Relaxed structures: amorphous SiO2/HfO2 with an oxide layer of 50% Be and 50% Li

Each slab has the added oxide between SiO2 below and HfO2 above. Learned potentials melted, quenched and relaxed it. DFT then relaxed only its middle, for up to 12 steps.

A slab (Be4Hf24Li4O102Si24), relaxed in r2SCAN:
158
Lattice="10.5 0 0 0 10.5 0 0 0 27" pbc="T T F"
O 8.038 7.598 5.081
O 9.515 9.741 5.103
O 1.297 8.131 5.166
O 1.598 0.231 5.33
O 1.614 5.299 5.283
O 8.597 4.931 5.466
O 2.584 2.646 5.58
O 6.602 9.758 5.559
Si 8.099 9.102 5.71
Si 0.568 9.525 5.664
O 4.185 0.449 6.041
Si 8.619 6.443 6.044
Si 1.216 6.733 6.007
O 0.085 3.268 6.078
Si 1.607 3.85 6.088
Si 2.69 1.112 6.163
O 10.165 6.702 6.446
Si 9.147 3.828 6.542
O 7.977 2.748 6.708
Si 5.559 10.349 6.699
O 2.138 6.81 7.342
O 8.351 9.051 7.322
O 0.426 9.484 7.29
O 6.371 1.012 7.446
O 7.773 6.522 7.417
O 2.039 4.202 7.606
O 2.243 1.185 7.732
O 9.152 0.88 7.908
Si 7.746 1.691 7.903
O 5.19 9.317 7.931
O 9.245 4.48 8.05
Si 9.56 9.828 8.078
Si 2.451 5.575 8.354
Si 8.066 5.465 8.598
O 4.051 5.562 8.6
O 6.657 4.666 8.677
Si 2.386 1.145 9.349
O 7.567 2.273 9.403
Si 5.311 5.041 9.457
Si 5.107 9.87 9.494
O 3.792 0.339 9.638
O 9.64 9.306 9.62
O 1.707 5.811 9.789
O 6.566 10.485 9.892
O 0.982 0.535 9.983
O 2.47 2.56 10.089
O 8.613 5.903 10.085
O 5.809 6.393 10.197
O 4.834 3.824 10.321
Si 7.341 1.217 10.617
O 4.948 8.775 10.642
Si 10.178 10.428 10.724
Be 3.735 2.986 10.822
Li 9.502 7.598 10.898
Li 0.946 3.544 11.037
O 8.871 0.815 11.073
Si 2.16 6.14 11.336
Si 5.099 7.326 11.275
O 3.566 6.878 11.483
Si 8.636 5.28 11.669
O 6.403 1.72 11.804
O 9.739 4.117 11.891
O 1.149 7.293 11.896
O 0.082 9.605 12.025
O 2.215 4.708 12.085
O 7.132 4.778 12.089
O 3.949 2.719 12.377
O 9.018 6.626 12.487
O 5.947 7.102 12.641
Be 3.52 4.177 12.782
O 4.391 0.275 12.871
Si 5.156 1.704 12.869
Si 0.976 8.588 12.909
Si 6.112 5.521 13.162
O 4.539 5.131 13.285
Be 10.278 3.851 13.422
O 2.311 9.296 13.433
Be 9.867 6.564 13.805
O 10.489 2.41 13.952
O 0.067 8.045 14.115
Si 3.692 9.946 14.075
O 10.428 5.187 14.227
Li 3.946 6.909 14.163
O 5.792 2.039 14.279
O 4.606 8.687 14.434
Li 7.337 3.358 14.581
O 6.667 5.16 14.597
O 3.551 0.329 15.45
Hf 0.145 1.944 15.845
O 9.344 3.535 16.046
O 4.183 6.689 16.023
O 9.393 6.838 16.037
O 0.879 10.397 15.996
O 1.44 3.479 16.086
O 4.184 3.473 16.072
O 1.462 6.862 16.125
O 6.649 6.999 16.238
O 6.338 10.357 16.157
Hf 5.299 1.729 16.297
O 6.673 3.293 16.302
Hf 0.184 8.466 16.27
Hf 5.357 8.504 16.333
Hf 5.464 5.096 16.415
Hf 0.089 5.16 16.359
O 9.018 1.378 17.137
O 9.051 8.867 17.406
O 3.767 8.785 17.518
Hf 2.458 10.498 17.485
Hf 8.097 3.346 17.644
Hf 2.783 3.412 17.604
Hf 2.815 6.825 17.607
Hf 8.047 6.915 17.616
O 3.832 1.532 17.712
Hf 7.736 10.413 17.658
O 3.939 5.128 17.942
O 9.167 5.159 17.897
O 1.31 1.675 17.988
O 1.296 8.669 18.012
O 6.583 1.634 18.108
O 1.398 5.157 18.054
O 6.669 5.158 18.059
O 6.583 8.647 18.128
O 2.503 3.405 19.724
O 7.755 3.405 19.727
O 2.505 6.905 19.72
O 7.757 6.904 19.726
O 2.505 10.406 19.721
O 7.756 10.405 19.726
O 5.225 3.403 19.917
O 10.475 3.406 19.918
O 5.229 6.904 19.917
O 10.476 6.906 19.917
O 5.227 10.405 19.918
O 10.477 10.405 19.914
Hf 1.091 1.657 20.205
Hf 6.343 1.655 20.21
Hf 1.091 5.157 20.204
Hf 6.342 5.153 20.208
Hf 1.092 8.655 20.203
Hf 6.343 8.655 20.207
Hf 3.754 3.403 21.308
Hf 9.005 3.404 21.312
Hf 3.756 6.904 21.305
Hf 9.006 6.905 21.31
Hf 3.755 10.403 21.307
Hf 9.008 10.404 21.309
O 2.46 1.657 21.68
O 4.902 1.654 21.735
O 7.712 1.657 21.685
O 10.153 1.653 21.731
O 2.459 5.16 21.679
O 4.9 5.153 21.73
O 7.71 5.156 21.684
O 10.153 5.155 21.733
O 2.461 8.658 21.677
O 4.902 8.653 21.73
O 7.711 8.658 21.683
O 10.154 8.655 21.73

A slab (Be4Hf24Li4O102Si24), relaxed in r2SCAN:
158
Lattice="10.5 0 0 0 10.5 0 0 0 28" pbc="T T F"
O 3.55 8.438 5.415
O 6.117 7.909 5.476
O 8.722 7.001 5.647
O 0.806 8.001 5.609
O 2.307 5.9 5.856
Si 2.321 7.546 6.037
O 5.354 0.035 6.074
O 6.654 5.325 6.117
Si 4.986 8.916 6.101
Si 7.18 6.887 6.207
O 6.625 2.439 6.479
Si 10.06 7.42 6.513
O 7.717 10.283 6.943
Si 6.469 0.862 6.999
O 0.992 3.598 7.05
Si 6.401 3.985 7.06
Si 1.484 5.181 7.104
O 0.138 6.085 7.274
O 4.889 4.062 7.629
O 9.618 8.591 7.565
O 7.299 7.582 7.693
O 2.421 7.739 7.652
O 4.834 8.659 7.708
Si 8.091 9.01 7.93
O 7.447 4.266 8.259
O 2.571 5.163 8.33
Si 1.266 2.675 8.385
O 0.709 1.144 8.497
Si 3.432 8.661 8.502
O 2.777 10.134 8.495
O 6.251 1.048 8.624
O 2.889 2.609 8.576
Si 3.678 4.028 8.696
O 7.529 9.401 9.409
Si 1.683 0.305 9.523
O 0.693 3.604 9.568
Si 7.795 4.303 9.831
Si 6.308 10.419 9.813
O 3.479 7.874 9.981
O 0.804 9.532 10.042
O 4.138 4.262 10.234
Li 2.222 6.278 10.161
O 7.902 2.753 10.295
O 9.174 4.949 10.343
O 4.876 9.847 10.309
O 6.59 5.07 10.596
O 2.203 1.179 10.727
Si 0.065 4.259 10.887
O 6.877 0.552 11.176
Si 3.938 8.852 11.269
Si 5.34 4.386 11.357
O 0.934 5.514 11.421
Si 7.21 2.073 11.581
Si 0.868 9.423 11.669
O 5.848 2.901 11.858
O 2.543 9.337 11.948
O 10.473 3.037 11.976
O 10.36 0.199 12.13
Li 2.806 2.204 12.111
O 0.176 8.06 12.078
Li 8.057 9.845 12.253
Be 0.37 6.622 12.426
O 4.913 8.226 12.388
O 4.806 5.223 12.593
Si 9.941 1.683 12.725
O 8.304 1.828 12.727
O 6.892 9.543 13.618
O 3.71 3.179 13.798
O 0.009 6.068 13.848
Si 5.501 8.821 13.835
Si 4.095 4.749 14.02
O 2.735 5.581 14.17
O 10.307 1.585 14.252
Be 1.281 5.131 14.31
O 7.791 6.211 14.298
O 4.198 9.652 14.368
O 1.434 9.123 14.521
Be 3.94 1.972 14.709
Si 9.249 6.539 14.838
O 2.605 1.066 14.908
Li 8.238 9.528 14.969
Si 2.741 9.925 14.976
O 0.752 3.984 15.13
Be 6.481 6.35 15.114
O 5.712 7.781 15.108
O 5.275 1.573 15.244
O 5.298 5.055 15.17
O 9.504 8.126 15.16
Hf 0.805 1.873 15.875
O 9.486 5.879 16.347
Hf 0.577 8.576 16.392
O 2.581 9.541 16.582
O 7.511 10.011 16.702
O 10.465 10.471 16.743
Hf 6.273 1.274 16.838
O 7.411 3.021 16.804
O 2.194 3.104 16.829
O 6.871 6.437 16.851
O 1.568 6.612 16.873
O 10.09 2.885 17.049
Hf 0.599 4.693 17.061
Hf 5.981 4.478 17.156
Hf 6.078 8.454 17.175
O 5.082 10.261 17.605
O 5.056 2.676 17.767
O 4.262 5.051 18.014
O 9.686 8.191 18.012
O 4.402 7.905 18.084
Hf 8.517 6.466 18.263
Hf 3.259 3.124 18.428
Hf 2.933 6.567 18.374
Hf 3.304 9.879 18.433
Hf 8.884 10.163 18.378
Hf 8.698 2.913 18.472
O 9.692 4.847 18.614
O 2.505 1.204 18.781
O 7.291 1.217 18.797
O 7.134 4.755 18.833
O 7.213 8.214 18.813
O 1.881 4.748 18.853
O 1.962 8.355 18.897
O 9.786 1.264 18.955
O 3.141 3.01 20.518
O 8.39 3.007 20.516
O 3.142 6.499 20.516
O 8.39 6.504 20.516
O 3.144 10 20.512
O 8.396 10.002 20.515
O 0.611 3.002 20.707
O 5.861 3.004 20.71
O 0.612 6.501 20.707
O 5.862 6.502 20.712
O 0.616 10.003 20.714
O 5.867 10.001 20.704
Hf 1.728 1.254 20.997
Hf 6.979 1.254 20.992
Hf 1.731 4.753 20.998
Hf 6.98 4.753 20.998
Hf 1.731 8.251 20.994
Hf 6.983 8.252 20.998
Hf 4.393 3.002 22.103
Hf 9.642 3.003 22.101
Hf 4.393 6.5 22.104
Hf 9.644 6.502 22.101
Hf 4.396 10 22.096
Hf 9.643 10.001 22.103
O 5.538 1.249 22.517
O 0.287 1.254 22.526
O 3.096 1.255 22.468
O 8.344 1.256 22.469
O 0.291 4.75 22.524
O 5.542 4.749 22.528
O 3.097 4.76 22.477
O 8.348 4.76 22.474
O 0.293 8.25 22.524
O 3.1 8.253 22.466
O 5.543 8.254 22.524
O 8.35 8.254 22.473

A slab (Be4Hf24Li4O102Si24), relaxed in r2SCAN:
158
Lattice="10.5 0 0 0 10.5 0 0 0 27" pbc="T T F"
O 10.174 3.996 5.001
O 0.719 6.55 5.069
O 10.313 9.225 5.162
O 7.575 3.194 5.303
O 9.475 1.37 5.393
O 2.319 4.42 5.38
O 6.128 1.006 5.479
Si 0.816 5 5.634
Si 9.132 2.937 5.71
O 4.923 3.544 5.654
Si 0.765 8.012 5.773
O 2.261 8.677 5.833
O 4.152 6.164 5.922
Si 10.264 0.127 6.046
Si 6.217 2.586 5.98
O 5.412 8.695 6.056
O 3.888 0.28 6.233
Si 3.755 4.588 6.153
O 1.303 0.606 6.262
Si 5.433 10.312 6.374
Si 2.505 10.096 6.635
Si 4.936 7.294 6.798
O 0.504 5.069 7.232
O 6.242 6.45 7.246
O 9.269 3.171 7.314
O 0.287 7.834 7.317
O 9.679 10.195 7.509
O 6.409 2.52 7.606
O 3.454 4.271 7.716
O 8.171 8.088 7.667
O 6.099 10.469 7.856
Si 9.75 4.507 8.099
O 4.032 7.667 8.103
Si 9.619 8.668 8.067
O 8.523 5.543 8.225
Si 7.463 6.754 8.238
O 2.544 9.824 8.227
Si 6.594 1.3 8.667
O 8.151 0.963 8.91
Si 3.061 8.53 9.096
Si 3.522 4.272 9.323
O 10.166 3.916 9.527
O 1.915 7.624 9.72
O 9.537 9.145 9.678
O 6.983 7.056 9.756
Si 9.081 0.209 10.002
O 4.874 4.929 9.953
O 2.217 4.986 10.047
O 3.197 2.846 10.053
O 10.313 1.246 10.232
O 6.138 1.743 10.151
O 3.979 9.079 10.334
Be 1.767 6.389 10.572
Si 10.022 2.796 10.701
Be 1.941 3.523 10.682
O 9.266 6.507 11.059
Si 7.682 6.662 11.173
O 8.101 0.271 11.334
Li 4.632 2.34 11.286
O 8.498 2.835 11.28
Si 7.282 1.722 11.444
Si 5.128 5.402 11.504
O 0.78 3.224 11.634
O 4.432 6.845 11.739
O 6.721 5.522 11.796
Be 9.434 7.856 11.824
Si 4.083 8.45 11.822
O 1.449 6.391 12.088
O 7.805 7.955 12.253
O 4.553 4.204 12.435
O 6.304 1.954 12.623
O 10.487 8.573 12.58
O 5.225 9.283 12.606
O 2.712 8.619 12.666
Li 1.23 4.66 12.832
Si 1.337 7.786 12.906
Li 5.191 0.712 13.255
O 3.642 1.948 13.535
Si 3.914 3.539 13.809
Hf 6.716 8.712 13.818
O 2.552 4.297 14.097
O 5.709 7.21 14.46
O 1.294 7.356 14.511
O 6.296 0.031 14.664
Be 2.914 1.204 14.683
Li 2.78 5.98 14.748
O 1.762 0.187 14.792
O 5.015 3.703 15.055
O 7.466 8.449 15.844
O 3.864 1.402 16.024
Hf 0.481 0.433 16.159
O 9.53 2.037 16.216
O 9.483 5.547 16.206
O 4.063 5.955 16.187
Hf 0.348 7.163 16.218
O 1.514 2.298 16.252
O 1.468 5.412 16.334
O 10.05 9.078 16.257
Hf 5.576 0.409 16.385
Hf 5.659 7.199 16.436
O 4.644 9.038 16.438
Si 5.544 3.785 16.557
Hf 0.339 3.811 16.752
O 6.53 5.074 16.85
O 6.468 2.446 16.893
O 1.876 7.575 17.507
O 7.171 0.109 17.633
Hf 8.405 8.958 17.578
O 1.842 0.14 17.666
Hf 2.896 1.992 17.72
Hf 2.93 5.656 17.719
Hf 8.309 1.823 17.762
O 4.374 3.746 17.795
Hf 8.265 5.694 17.799
Hf 3.201 9.082 17.833
O 7.101 7.33 18.006
O 9.6 0.299 18.227
O 1.749 3.789 18.213
O 9.304 3.779 18.203
O 9.651 7.245 18.173
O 4.348 0.372 18.301
O 4.316 7.277 18.311
O 3.197 2.046 19.88
O 8.448 2.048 19.884
O 3.189 5.532 19.883
O 8.438 5.532 19.884
O 3.196 9.036 19.881
O 8.448 9.036 19.883
O 0.471 2.038 20.074
O 5.722 2.041 20.077
O 0.465 5.534 20.079
O 5.714 5.54 20.084
O 0.472 9.033 20.071
O 5.718 9.037 20.078
Hf 4.607 0.291 20.366
Hf 9.858 0.285 20.364
Hf 4.601 3.789 20.369
Hf 9.848 3.785 20.37
Hf 4.601 7.287 20.37
Hf 9.853 7.284 20.367
Hf 1.939 2.037 21.462
Hf 7.19 2.04 21.467
Hf 1.934 5.533 21.466
Hf 7.185 5.538 21.47
Hf 1.938 9.033 21.462
Hf 7.188 9.037 21.464
O 3.229 0.289 21.831
O 8.481 0.29 21.831
O 3.225 3.786 21.84
O 8.475 3.789 21.845
O 3.226 7.285 21.837
O 8.478 7.285 21.835
O 0.79 0.283 21.889
O 6.041 0.289 21.892
O 0.784 3.784 21.896
O 6.034 3.789 21.898
O 0.787 7.286 21.895
O 6.037 7.292 21.9

A slab (Be4Hf24Li4O102Si24), relaxed in r2SCAN:
158
Lattice="10.5 0 0 0 10.5 0 0 0 28" pbc="T T F"
O 3.506 0.895 5.486
O 6.03 0.002 5.613
O 0.724 1.404 5.636
O 8.492 1.073 5.714
O 3.828 8.836 5.925
Si 4.524 10.298 6.149
Si 2.151 1.126 6.369
Si 9.848 1.529 6.493
O 7.426 4.479 6.542
O 1.508 7.546 6.486
Si 7.138 0.727 6.559
O 4.62 3.964 6.598
O 1.972 4.996 6.695
O 9.909 5.659 6.776
O 9.697 3.078 6.9
Si 2.565 8.672 6.969
O 6.497 2.115 7.129
O 1.912 10.171 7.091
Si 6.124 3.7 7.201
Si 8.919 4.444 7.248
Si 0.924 6.165 7.16
O 2.488 2.455 7.265
Si 3.104 3.962 7.265
O 7.571 10.186 7.742
O 4.598 0.019 7.787
O 9.974 0.565 7.807
O 3.237 8.404 8.444
Si 8.942 10.105 8.625
O 6.092 4.233 8.744
O 3.309 4.565 8.73
O 0.801 6.593 8.73
O 8.658 4.427 8.867
O 9.435 8.549 8.859
Si 4.135 9.627 9.072
Li 5.556 7.052 9.403
Si 7.298 4.75 9.73
Si 10.453 7.551 9.726
O 5.301 8.854 9.836
O 3.355 0.149 10.111
O 8.763 0.276 10.069
O 2.166 2.517 10.164
Si 3.215 3.763 10.164
O 6.931 6.21 10.186
O 4.619 3.06 10.592
O 1.012 8.349 10.691
O 9.664 6.646 10.757
O 6.424 1.087 10.876
Si 2.342 1.114 10.982
O 7.239 3.644 10.955
O 0.959 0.304 11.193
Si 6.034 2.625 11.223
O 2.738 4.877 11.204
Si 7.746 0.178 11.306
Be 5.722 9.154 11.271
Li 7.933 7.224 11.387
O 7.224 9.181 11.562
Si 0.93 9.358 11.953
Be 10.039 6.186 12.166
O 4.68 9.469 12.341
O 3.447 7.037 12.413
Si 2.486 5.734 12.538
O 8.43 0.824 12.625
O 2.717 1.467 12.552
O 5.739 2.496 12.831
O 10.056 9.251 12.834
Li 4.494 0.812 12.861
O 0.924 5.955 12.862
O 8.712 6.103 12.903
O 2.159 9.148 13.024
Si 3.669 8.488 13.117
Si 9.444 0.057 13.663
Be 1.584 1.612 13.703
O 3.146 4.885 13.773
O 6.574 4.83 13.868
O 0.207 0.989 14.012
Si 6.203 3.295 14.155
Si 8.016 5.556 14.212
O 4.349 8.324 14.579
O 2.038 2.677 14.824
Si 3.213 3.804 14.919
O 8.932 4.428 14.917
O 8.44 9.988 14.877
O 4.765 3.244 15.027
Li 0.153 5.306 14.995
O 7.164 2.411 15.09
O 7.844 6.813 15.235
Be 7.012 10.134 15.505
O 5.801 0.408 16.157
O 2.911 4.409 16.398
O 0.047 6.811 16.394
Hf 8.799 8.045 16.446
Hf 8.675 3.133 16.514
Hf 4.755 8.313 16.516
O 3.218 6.964 16.608
O 6.89 8.882 16.589
O 10.483 9.327 16.589
O 0.087 4.176 16.658
O 3.117 9.523 16.694
O 6.805 4.152 16.757
O 10.17 1.712 16.908
Hf 5.579 2.417 16.948
O 3.506 1.955 16.956
Hf 1.546 2.741 17.051
Hf 1.592 8.064 17.063
O 7.554 1.68 17.582
O 5.307 6.633 17.761
O 8.52 6.696 17.993
Hf 10.408 0.113 18.129
Hf 3.397 5.491 18.078
Hf 10.353 5.51 18.113
Hf 6.738 10.427 18.147
Hf 3.428 0.354 18.204
Hf 6.839 5.455 18.193
O 1.596 1.276 18.449
O 8.707 4.135 18.513
O 1.595 6.597 18.477
O 4.998 9.268 18.528
O 8.624 9.549 18.526
O 5.224 1.297 18.613
O 1.692 4.058 18.625
O 5.016 4.135 18.561
O 1.507 9.293 18.67
O 3.333 5.238 20.257
O 6.838 5.237 20.253
O 10.348 5.238 20.257
O 3.342 10.487 20.265
O 6.845 10.488 20.266
O 10.346 10.489 20.261
O 6.842 7.962 20.449
O 3.345 2.711 20.457
O 6.849 2.712 20.455
O 10.347 2.711 20.459
O 3.34 7.962 20.458
O 10.341 7.963 20.452
Hf 1.595 3.829 20.745
Hf 5.095 3.828 20.739
Hf 8.598 3.826 20.742
Hf 1.591 9.079 20.745
Hf 5.092 9.079 20.749
Hf 8.593 9.079 20.745
Hf 3.346 1.242 21.848
Hf 6.848 1.244 21.848
Hf 10.347 1.24 21.849
Hf 3.338 6.489 21.842
Hf 6.84 6.492 21.838
Hf 10.341 6.493 21.842
O 1.592 5.199 22.219
O 5.088 5.198 22.208
O 8.591 5.201 22.209
O 1.594 10.448 22.22
O 5.095 10.449 22.222
O 8.6 10.449 22.218
O 1.598 2.391 22.276
O 5.099 2.391 22.268
O 8.596 2.392 22.275
O 1.587 7.642 22.272
O 5.093 7.639 22.27
O 8.588 7.641 22.269

A slab (Be4Hf24Li4O102Si24), relaxed in r2SCAN:
158
Lattice="10.5 0 0 0 10.5 0 0 0 27" pbc="T T F"
O 3.889 1.062 5.136
O 4.682 3.587 5.052
O 5.248 6.187 5.129
O 7.399 4.626 5.164
O 4.439 8.883 5.226
O 2.062 2.992 5.489
Si 5.783 4.693 5.547
O 0.279 1.008 5.568
O 9.86 3.636 5.74
Si 3.622 2.554 5.775
O 8.658 9.953 5.825
O 9.553 6.292 5.898
Si 5.192 7.603 5.924
Si 4.602 10.347 5.933
O 6.201 0.14 6.101
Si 0.587 2.57 6.061
Si 8.778 4.847 6.064
O 6.732 8.081 6.201
O 0.325 8.695 6.335
Si 10.162 10.208 6.366
Si 7.301 9.563 6.603
Si 10.303 7.266 6.989
O 5.727 4.439 7.14
O 4.367 7.405 7.294
O 3.867 2.398 7.395
O 4.069 10.345 7.479
O 8.222 4.952 7.611
O 1.017 6.368 7.605
O 0.714 2.523 7.676
O 10.142 0.188 7.92
O 9.318 7.638 8.234
O 7.586 9.566 8.206
Si 6.739 4.906 8.297
Si 4.22 1.172 8.42
Si 10.347 1.604 8.687
O 8.854 2.234 8.817
Si 4.479 6.776 8.768
O 3.254 5.71 8.899
Si 1.696 6.182 9.04
O 5.998 6.192 8.951
Si 8.546 8.693 9.215
O 5.619 1.222 9.256
O 3.098 1.236 9.625
O 7.079 4.071 9.625
O 1.558 7.707 9.575
O 0.893 5.182 10.01
O 4.306 7.853 9.978
O 0.48 1.234 10.112
Si 8.25 3.028 10.084
O 9.427 9.695 10.108
O 7.902 7.815 10.436
O 9.536 3.647 10.821
Li 2.935 10.05 10.768
Si 5.829 1.625 10.852
Li 6.692 6.273 10.944
O 7.356 2.107 11.048
Si 3.044 2.105 11.091
Si 10.442 10.499 11.063
O 4.595 2.676 11.164
O 1.898 3.232 11.206
Si 0.565 4.167 11.236
Si 1.264 7.851 11.165
O 1.196 9.472 11.365
O 10.364 7.191 11.488
Si 4.058 7.657 11.645
O 2.516 7.076 11.824
Si 8.8 7.477 11.848
O 5.714 0.416 11.915
O 8.222 6.001 12.103
O 5.294 6.738 12.069
O 2.799 0.965 12.164
O 3.891 9.126 12.259
O 9.809 0.614 12.357
Be 8.916 4.803 12.71
O 0.149 4.585 12.754
O 8.85 8.662 12.901
Be 3.592 10.445 12.982
Si 5.963 0.302 13.556
Be 5.385 6.301 13.583
O 8.413 3.88 13.763
O 7.189 1.287 13.896
Hf 8.753 10.43 13.933
O 6.701 9.435 14.001
O 4.477 0.45 14.201
O 4.025 6.152 14.179
O 6.699 6.703 14.4
O 9.956 1.629 14.71
Li 6.919 2.929 14.677
Hf 10.182 3.593 14.676
Be 6.232 8.13 14.664
O 1.275 4.572 15.599
O 5.134 8.231 15.728
O 2.151 2.093 15.796
O 9.399 9.91 15.756
O 9.188 4.702 16.047
O 9.119 7.25 16.005
O 5.558 2.243 16.133
O 5.585 5.098 16.062
Hf 3.929 6.434 16.079
O 2.018 7.19 16.074
O 2.151 10.086 16.083
Hf 7.488 5.916 16.237
Hf 0.496 0.801 16.301
Hf 3.821 1.111 16.314
Hf 0.281 6.196 16.496
O 0.162 2.454 17.333
Hf 1.896 3.537 17.404
Hf 5.346 3.704 17.497
O 7.186 7.468 17.517
Hf 2.098 8.675 17.544
Hf 9 8.776 17.474
Hf 5.621 8.813 17.622
O 3.61 4.941 17.666
O 3.633 2.43 17.815
Li 9.22 3.695 17.814
O 3.87 7.669 17.837
O 4.05 10.253 17.841
O 7.208 4.659 17.908
O 0.288 7.714 17.862
O 7.295 10.012 17.912
O 0.493 4.998 18.047
O 0.241 10.182 17.974
O 2.034 3.732 19.634
O 5.532 3.732 19.634
O 9.027 3.734 19.637
O 2.043 8.982 19.63
O 5.544 8.982 19.635
O 9.038 8.984 19.631
O 2.036 1.011 19.824
O 5.537 1.01 19.831
O 9.036 1.014 19.828
O 2.037 6.261 19.828
O 5.539 6.261 19.83
O 9.038 6.261 19.829
Hf 0.286 5.148 20.117
Hf 3.787 5.148 20.115
Hf 7.286 5.146 20.118
Hf 0.286 10.399 20.11
Hf 3.786 10.397 20.114
Hf 7.287 10.397 20.117
Hf 2.033 2.483 21.217
Hf 5.533 2.485 21.22
Hf 9.033 2.484 21.221
Hf 2.04 7.735 21.216
Hf 5.541 7.734 21.221
Hf 9.04 7.735 21.218
O 0.285 1.336 21.641
O 3.781 1.339 21.64
O 7.285 1.337 21.645
O 0.279 3.779 21.591
O 3.782 3.782 21.592
O 7.277 3.779 21.595
O 0.29 6.588 21.644
O 3.789 6.591 21.64
O 7.291 6.587 21.645
O 0.289 9.03 21.583
O 3.791 9.033 21.591
O 7.292 9.031 21.593

A slab (Be4Hf24Li4O102Si24), relaxed in r2SCAN:
158
Lattice="10.5 0 0 0 10.5 0 0 0 27" pbc="T T F"
O 6.951 3.549 5.008
O 6.337 0.711 5.077
O 8.089 6.135 5.333
O 4.456 2.57 5.378
O 9.718 8.455 5.39
Si 6.037 2.273 5.519
O 1.895 8.942 5.541
O 7.079 8.586 5.559
O 0.237 0.528 5.684
Si 8.378 7.651 5.925
O 2.039 2.406 6.015
Si 7.242 4.876 5.98
Si 0.393 9.435 5.983
O 4.548 9.423 6.049
Si 6.135 9.835 5.999
O 3.613 6.975 6.069
O 5.799 5.492 6.373
Si 3.227 8.515 6.396
O 9.952 2.892 6.505
Si 0.662 1.818 6.59
Si 3.451 2.865 6.634
O 3.433 4.455 6.916
Si 4.321 5.8 6.939
O 6.229 2.314 7.117
O 8.01 4.345 7.324
O 8.595 7.397 7.513
O 6.647 10.227 7.496
O 0.296 9.447 7.596
Si 8.977 3.139 7.788
O 2.76 8.645 7.971
Si 6.831 1.205 8.117
O 3.767 2.085 8.051
O 0.946 1.65 8.201
O 8.358 1.677 8.219
O 4.397 6.359 8.436
Si 1.286 8.733 8.658
O 0.512 7.299 8.835
Si 9.362 7.382 8.921
O 9.864 3.487 9.111
O 5.9 1.33 9.455
Si 4.352 1.869 9.541
O 8.923 8.841 9.516
Si 0.502 2.415 9.579
O 8.739 6.213 9.853
Si 4.609 6.277 10.031
O 1.388 9.515 10.037
O 1.695 3.245 10.305
O 3.507 0.781 10.382
O 4.309 3.207 10.444
O 6.14 5.832 10.366
O 10.447 1.225 10.537
O 3.28 5.471 10.49
O 4.453 7.628 10.918
Si 2.969 3.976 11.001
Si 7.59 6.265 11.02
Si 8.511 9.113 11.045
Si 0.563 10.357 11.15
O 7.645 10.419 11.345
O 7.633 7.832 11.529
Li 5.81 10.47 11.61
O 9.966 9.339 11.794
Si 3.233 0.519 11.988
O 1.663 0.297 12.244
O 4.113 9.691 12.231
O 7.845 5.372 12.316
Si 4.191 8.106 12.433
O 2.843 4.144 12.612
O 3.927 1.658 12.846
O 0.229 5.971 12.772
Be 7.687 0.132 12.885
O 2.834 7.569 13.146
O 10.127 3.124 13.31
O 5.406 7.799 13.486
O 6.381 10.258 13.54
O 8.908 0.347 13.704
Hf 9.3 4.897 13.669
Hf 1.837 5.736 13.807
Hf 3.913 2.962 14.348
Li 6.547 6.249 14.276
O 7.834 3.409 14.377
Be 2.302 8.475 14.403
Si 6.25 8.933 14.426
Li 9.501 9.225 14.401
Hf 9.237 1.986 14.602
O 7.654 8.182 14.729
O 2.469 9.899 14.711
O 3.177 4.675 15.019
O 0.554 4.883 15.159
O 8.258 5.735 15.281
O 1.612 7.357 15.261
O 2.596 2.181 15.543
O 5.344 2.675 15.72
Be 8.14 7.183 15.846
O 5.456 9.188 15.793
O 0.025 9.655 15.941
O 5.743 5.473 15.985
O 0.208 2.039 16.056
Hf 7.17 4.01 16.204
Hf 1.752 0.323 16.282
O 7.902 1.875 16.407
Hf 1.732 3.894 16.479
Si 1.891 7.371 16.893
O 2.835 8.656 17.124
O 2.65 5.981 17.192
O 8.557 7.653 17.215
Be 7.388 0.755 17.348
O 3.509 0.537 17.426
O 8.674 4.01 17.518
Hf 4.637 2.171 17.614
Hf 4.637 5.514 17.622
Hf 4.695 9.244 17.599
O 3.424 3.709 17.686
Hf 9.748 9.157 17.688
Hf 9.611 2.235 17.783
O 8.628 0.289 18.048
O 6.016 0.464 18.02
Li 9.268 5.809 18.009
O 0.686 7.521 17.969
O 0.748 0.356 18.146
O 0.7 3.639 18.134
O 5.966 3.856 18.087
O 5.398 7.377 18.086
O 4.743 2.123 19.783
O 9.995 2.123 19.776
O 4.744 5.622 19.784
O 9.995 5.623 19.777
O 4.745 9.122 19.783
O 9.995 9.122 19.778
O 2.022 2.118 19.978
O 7.27 2.118 19.979
O 2.022 5.618 19.977
O 7.271 5.619 19.978
O 2.023 9.118 19.975
O 7.273 9.117 19.979
Hf 0.91 0.368 20.262
Hf 6.159 0.367 20.267
Hf 0.91 3.868 20.261
Hf 6.158 3.868 20.267
Hf 0.909 7.368 20.261
Hf 6.159 7.368 20.267
Hf 3.495 2.116 21.368
Hf 8.747 2.117 21.362
Hf 3.494 5.617 21.367
Hf 8.746 5.618 21.363
Hf 3.494 9.116 21.366
Hf 8.747 9.116 21.365
O 4.79 0.37 21.739
O 10.042 0.371 21.735
O 4.791 3.87 21.741
O 10.042 3.869 21.733
O 4.79 7.371 21.741
O 10.043 7.37 21.735
O 2.35 0.367 21.79
O 7.602 0.367 21.79
O 2.349 3.869 21.789
O 7.602 3.868 21.789
O 2.349 7.367 21.788
O 7.601 7.367 21.791
